Relaxed structures from a DFT study of gaseous Ga(CF3); name: (trifluoromethyl)gallium

They can include metastable forms and fragments. An ion may have rearranged or come apart. Learned potentials proposed many of the starting structures.

The neutral form of Ga(CF3) (1 C, 3 F and 1 Ga atoms, singlet), relaxed in ωB97X-D3(BJ):
5
pbc="F F F"
Ga -1.334 1.303 -0.791
F -0.101 -0.258 1.383
C 0.071 -0.068 0.042
F 1.366 0.334 -0.113
F -0.003 -1.31 -0.52

The cation of Ga(CF3) (1 C, 3 F and 1 Ga atoms, charge +1, doublet), relaxed in ωB97X-D3(BJ):
5
pbc="F F F"
Ga -1.473 1.477 -0.867
F -0.089 -0.257 1.388
C 0.203 -0.203 0.118
F 1.38 0.304 -0.123
F -0.02 -1.321 -0.515

The anion of Ga(CF3) (1 C, 3 F and 1 Ga atoms, charge -1, doublet), relaxed in ωB97X-D3(BJ):
5
pbc="F F F"
Ga -1.395 1.341 -0.846
F -0.045 -0.284 1.409
C 0.067 -0.036 0.051
F 1.408 0.277 -0.094
F -0.035 -1.298 -0.52
